Relaxed structures: P42/mnm RuO2(110) on Fm-3m Li2Te(110)

3 cells of RuO2(110) on 2 of Li2Te(110), with [1-10] along [001]; the film is strained by +2.6% and −1.7% in the plane and +0.7% along its normal. The learned potential PET-MAD placed the film on the substrate, for up to three pairs of terminations. DFT then relaxed up to 6 Å on each side of the interface, with the rest of the substrate held and the rest of the film rigid, and the same atoms of each slab alone.

The interface (32 Li, 48 O, 24 Ru and 16 Te atoms), relaxed in r2SCAN+rVV10:
120
Lattice="0 6.484 0 -9.1698 0 0 0 0 43.2" pbc="T T F"
Te -6.869 3.242 7.015
Te -2.284 3.242 7.015
Li -9.161 1.809 7.187
Li -4.576 1.809 7.187
Li -9.163 4.674 7.189
Li -4.578 4.674 7.189
Te -9.167 0 9.275
Te -4.582 0 9.275
Li -6.876 1.647 9.293
Li -2.291 1.647 9.293
Li -6.877 4.837 9.288
Li -2.292 4.837 9.288
Li -4.585 1.621 11.582
Li 0 1.621 11.582
Te -6.877 3.242 11.582
Te -2.292 3.242 11.582
Li -4.585 4.863 11.582
Li 0 4.863 11.582
Te -4.585 0 13.875
Te 0 0 13.875
Li -6.877 1.621 13.875
Li -2.292 1.621 13.875
Li -6.877 4.863 13.875
Li -2.292 4.863 13.875
Li -4.585 1.621 16.167
Li 0 1.621 16.167
Te -6.877 3.242 16.167
Te -2.292 3.242 16.167
Li -4.585 4.863 16.167
Li 0 4.863 16.167
Te -4.585 0 18.46
Te 0 0 18.46
Li -6.877 1.621 18.46
Li -2.292 1.621 18.46
Li -6.877 4.863 18.46
Li -2.292 4.863 18.46
Li -9.163 1.71 20.667
Li -4.58 1.671 20.723
Te -6.865 3.237 20.748
Te -2.293 3.237 20.697
Li -9.163 4.762 20.66
Li -4.58 4.8 20.717
Te -0.028 6.471 22.782
Te -4.56 6.467 23.001
Li -2.311 1.772 23.166
Li -2.305 4.681 23.179
Li -6.834 1.782 23.265
Li -6.84 4.671 23.276
O -3.047 3.222 24.169
O -6.107 3.222 24.321
O -0.045 3.221 24.446
O -7.597 1.222 25.448
O -1.597 1.218 25.445
O -7.597 5.221 25.443
O -1.598 5.225 25.441
Ru -7.657 3.222 25.548
Ru -4.532 3.222 25.546
Ru -1.607 3.221 25.515
Ru -0.009 6.464 25.457
Ru -6.01 6.465 25.569
Ru -3.157 6.464 25.567
O -4.566 1.346 25.668
O -4.566 5.098 25.665
O -6.138 3.222 26.782
O -0.022 3.221 26.777
O -3.022 3.221 26.868
O -0.002 6.459 27.438
O -6.125 6.459 27.497
O -3.041 6.459 27.497
O -7.642 1.945 28.703
O -4.585 1.937 28.727
O -1.521 1.936 28.731
Ru -6.107 3.217 28.708
Ru -3.049 3.217 28.745
Ru -0.002 3.217 28.711
O -7.642 4.489 28.705
O -4.585 4.497 28.729
O -1.521 4.498 28.732
Ru -7.651 6.458 28.698
Ru -4.585 6.458 28.722
Ru -1.518 6.458 28.702
O -6.113 6.459 29.959
O -3.056 6.459 29.959
O 0.001 6.459 29.959
O -6.113 3.216 30.647
O -3.056 3.216 30.647
O 0.001 3.216 30.647
O -7.639 1.24 31.896
O -4.582 1.24 31.896
O -1.525 1.24 31.896
Ru -7.641 3.217 31.878
Ru -4.585 3.217 31.878
Ru -1.528 3.217 31.878
O -7.638 5.194 31.894
O -4.581 5.194 31.894
O -1.525 5.194 31.894
Ru -9.167 6.461 31.912
Ru -6.11 6.461 31.912
Ru -3.054 6.461 31.912
O -6.114 3.216 33.111
O -3.057 3.216 33.111
O -0.001 3.216 33.111
O -9.168 6.459 33.856
O -6.111 6.459 33.856
O -3.054 6.459 33.856
Ru -6.113 3.219 34.973
Ru -3.056 3.219 34.973
Ru 0.001 3.219 34.973
O -7.642 1.975 35.13
O -4.585 1.975 35.13
O -1.529 1.975 35.13
O -7.641 4.462 35.133
O -4.584 4.462 35.133
O -1.527 4.462 35.133
Ru -7.644 6.459 35.158
Ru -4.587 6.459 35.158
Ru -1.531 6.459 35.158
O -6.118 6.462 36.259
O -3.061 6.462 36.259
O -0.005 6.462 36.259

The strained slab of P42/mnm RuO2(110) alone (48 O and 24 Ru atoms), relaxed in r2SCAN+rVV10:
72
Lattice="0 6.484 0 -9.1698 0 0 0 0 25.6" pbc="T T F"
O -6.104 3.201 6.849
O -9.16 3.202 6.851
O -3.047 3.202 6.852
Ru -7.631 3.201 7.944
Ru -4.576 3.201 7.944
Ru -1.518 3.201 7.944
O -7.632 1.204 7.999
O -4.576 1.204 7.999
O -1.519 1.204 7.999
O -7.632 5.198 7.999
O -4.575 5.198 7.999
O -1.519 5.199 7.998
Ru -9.16 6.443 8.151
Ru -6.104 6.443 8.151
Ru -3.047 6.443 8.151
O -9.161 3.201 9.275
O -6.103 3.201 9.275
O -3.046 3.201 9.274
O -9.16 6.442 10.001
O -6.103 6.442 10.001
O -3.047 6.442 10.001
O -7.632 1.928 11.207
O -4.575 1.928 11.207
O -1.518 1.928 11.207
Ru -9.16 3.2 11.188
Ru -6.103 3.2 11.188
Ru -3.047 3.2 11.188
O -7.632 4.473 11.208
O -4.575 4.473 11.208
O -1.518 4.473 11.208
Ru -7.632 6.442 11.234
Ru -4.575 6.442 11.234
Ru -1.519 6.442 11.234
O -9.16 6.443 12.457
O -6.103 6.443 12.457
O -3.047 6.443 12.457
O -9.16 3.2 13.146
O -6.103 3.2 13.146
O -3.047 3.2 13.146
O -7.629 1.223 14.395
O -4.573 1.223 14.395
O -1.516 1.223 14.395
Ru -7.632 3.2 14.377
Ru -4.575 3.2 14.377
Ru -1.519 3.2 14.377
O -7.629 5.178 14.393
O -4.572 5.178 14.393
O -1.516 5.178 14.393
Ru -9.158 6.444 14.411
Ru -6.101 6.444 14.411
Ru -3.044 6.444 14.411
O -9.161 3.2 15.61
O -6.104 3.2 15.61
O -3.048 3.2 15.61
O -9.158 6.442 16.355
O -6.102 6.442 16.355
O -3.045 6.442 16.355
Ru -9.16 3.202 17.472
Ru -6.103 3.202 17.472
Ru -3.047 3.202 17.472
O -7.633 1.959 17.629
O -4.576 1.959 17.629
O -1.519 1.959 17.629
O -7.631 4.445 17.631
O -4.575 4.445 17.631
O -1.518 4.445 17.631
Ru -7.634 6.443 17.656
Ru -4.578 6.443 17.656
Ru -1.521 6.443 17.656
O -9.165 6.446 18.758
O -6.109 6.446 18.758
O -3.052 6.446 18.758
